Relaxed crystal structures

ZnGeAs2 (I-42d), relaxed in PBE:
{"group": "I-42d", "cell": {"a": 5.75, "c": 11.357}, "sites": [["Zn", "4a", 0, 0, 0], ["Ge", "4b", 0, 0, 0.5], ["As", "8d", 0.2501, 0.25, 0.125]]}

NaTlSe2 (I-42d), relaxed in PBE:
{"group": "I-42d", "cell": {"a": 6.752, "c": 11.737}, "sites": [["Na", "4a", 0, 0, 0], ["Tl", "4b", 0, 0, 0.5], ["Se", "8d", 0.2754, 0.25, 0.125]]}

CaMoN2 (I-42d), relaxed in PBE:
{"group": "I-42d", "cell": {"a": 5.705, "c": 6.961}, "sites": [["Ca", "4a", 0, 0, 0], ["Mo", "4b", 0, 0, 0.5], ["N", "8d", 0.3203, 0.25, 0.125]]}

CaFeN2 (I-42d), relaxed in PBE:
{"group": "I-42d", "cell": {"a": 5.446, "c": 6.7}, "sites": [["Ca", "4a", 0, 0, 0], ["Fe", "4b", 0, 0, 0.5], ["N", "8d", 0.3417, 0.25, 0.125]]}

NaCuCl2 (I-42d), relaxed in PBE:
{"group": "I-42d", "cell": {"a": 5.913, "c": 11.233}, "sites": [["Na", "4a", 0, 0, 0], ["Cu", "4b", 0, 0, 0.5], ["Cl", "8d", 0.3003, 0.25, 0.125]]}

LiAuI2 (I-42d), relaxed in PBE:
{"group": "I-42d", "cell": {"a": 6.424, "c": 13.205}, "sites": [["Au", "4a", 0, 0, 0], ["Li", "4b", 0, 0, 0.5], ["I", "8d", 0.2552, 0.25, 0.125]]}

CuGaS2 (I-42d), relaxed in PBE:
{"group": "I-42d", "cell": {"a": 5.37, "c": 10.637}, "sites": [["Cu", "4a", 0, 0, 0], ["Ga", "4b", 0, 0, 0.5], ["S", "8d", 0.248, 0.25, 0.125]]}
